Relaxed crystal structures

CsYbI3 (Pnma), relaxed in r2SCAN+rVV10:
{"group": "Pnma", "cell": {"a": 8.636, "b": 12.192, "c": 8.382}, "sites": [["Cs", "4c", 0.06, 0.25, 0.4805], ["Yb", "4a", 0, 0, 0], ["I", "4c", 0.5016, 0.25, 0.5598], ["I", "8d", 0.2022, 0.5296, 0.6998]]}

Cs2PdI5 (P4/mmm), relaxed in r2SCAN+rVV10:
{"group": "P4/mmm", "cell": {"a": 7.915, "c": 5.692}, "sites": [["Cs", "2e", 0, 0.5, 0.5], ["Pd", "1a", 0, 0, 0], ["I", "1b", 0, 0, 0.5], ["I", "4j", 0.2408, 0.2408, 0]]}

Cs2PdI5 (P4/mmm), relaxed in r2SCAN+rVV10:
{"group": "P4/mmm", "cell": {"a": 8.016, "c": 10.934}, "sites": [["Cs", "4i", 0, 0.5, 0.2564], ["Pd", "1a", 0, 0, 0], ["Pd", "1d", 0.5, 0.5, 0.5], ["I", "4j", 0.2404, 0.2404, 0], ["I", "2g", 0, 0, 0.2464], ["I", "4k", 0.2682, 0.2682, 0.5]]}

Cs2PtI5 (P4/mmm), relaxed in r2SCAN+rVV10:
{"group": "P4/mmm", "cell": {"a": 8.057, "c": 10.915}, "sites": [["Cs", "4i", 0, 0.5, 0.2586], ["Pt", "1a", 0, 0, 0], ["Pt", "1d", 0.5, 0.5, 0.5], ["I", "4j", 0.2371, 0.2371, 0], ["I", "2g", 0, 0, 0.2464], ["I", "4k", 0.27, 0.27, 0.5]]}
